LiInF4 (Cmmm)

This crystal was built from LiGaF4 (Cmmm; itself a constructed crystal) by replacing Ga by In.

We optimised the atoms and lattice with plane-wave r2SCAN in VASP, keeping the symmetry. We then ran the hybrid HSE06 (VASP) and PBEsol+SOC (GPAW) on the result. For comparison we relaxed it with PBEsol (Quantum ESPRESSO).

Computing times, on virtual CPUs of a shared Intel Xeon server
Method | k-points | One run
r2SCAN (VASP) | 5×5×8 | not given
PBEsol (Quantum ESPRESSO) | 5×5×8 | not given
PBEsol+SOC (GPAW) | 5×5×8 | 66 s on 2 CPUs
rSCAN (GPAW) | 5×5×8 | 1.8 min on 2 CPUs
TASK (VASP) | 5×5×8 | not given
HSE06 (VASP) | 3×3×4 | not given
HSE12 (VASP) | 3×3×4 | not given
HSE06+BSE (VASP) | 7×7×11 | not given
One run is the wall time to compute the 6-atom cell from scratch, at fixed geometry with those k-points, plus any analysis of its bands, orbitals and charges, which differs between methods. The time of a method with +BSE in its name includes its semilocal bands and screening, but not the run whose gap it borrows.

The crystal is orthorhombic (Cmmm). Its primitive cell in extended XYZ format, in Å:
6
Lattice="3.3098 -3.282 0 3.3098 3.282 0 0 0 3.3217" pbc="T T T"
Li 0 0 0
F 1.282 0 1.661
F 5.337 0 1.661
F 3.31 -1.332 0
F 3.31 1.332 0
In 3.31 0 1.661

Li has 6 F at 1.95 to 2.10 Å; In has 6 F at 2.03 to 2.13 Å.

Property | Method and value
Band gap (eV) | r2SCAN gives 5.22, HSE06 gives 6.55, PBEsol gives 4.45, PBEsol+SOC gives 4.39
Formation energy (eV/atom) | r2SCAN gives −2.929, PBEsol gives −2.665
Volume per atom (Å³) | r2SCAN gives 12.03, PBEsol gives 12.17
Mean static permittivity | PBEsol gives 8.1
Bulk modulus (GPa) | PBEsol gives 59
Harmonic-mean electron mass (m_e) | r2SCAN gives 0.599, PBEsol gives 0.581, PBEsol+SOC gives 0.573
Harmonic-mean hole mass (m_e) | r2SCAN gives 1.75, PBEsol gives 1.72, PBEsol+SOC gives 1.72

In r2SCAN the gap is indirect; the valence edge is mainly F p; the conduction edge is mainly In s and F p. TASK in the program VASP disagrees on the harmonic-mean electron mass, giving 0.752 m_e. Excitons were added by the Bethe-Salpeter equation (HSE06+BSE, in VASP), on PBEsol bands moved rigidly to the gap of HSE06. In tests, such excitons' binding energies lay up to 35% above those of published calculations. The ions are held still. In a polar crystal their screening weakens the real binding, at times severalfold if it is well under 1 eV. The equation's k-mesh and limited bands can put its refractive index 5% off, or 10% near the absorption edge. HSE06's gap is often 1 to 3 eV too narrow in a wide-gap crystal, and about 1 eV in a thin film, which puts the excitons too low by as much, and an index up to 15% too high. In HSE06+BSE, the lowest direct exciton's binding energy is 1.60 eV, the lowest bright exciton's energy is 5.24 eV and the mean refractive index at 589 nm is 1.56. The binding energy counts from the smallest direct gap, and that exciton is dark or weak.

At 0 K, PBEsol finds it unstable, with imaginary vibration at the zone centre (down to 34i cm⁻¹), though PBEsol in the program VASP finds no imaginary vibration at the zone centre.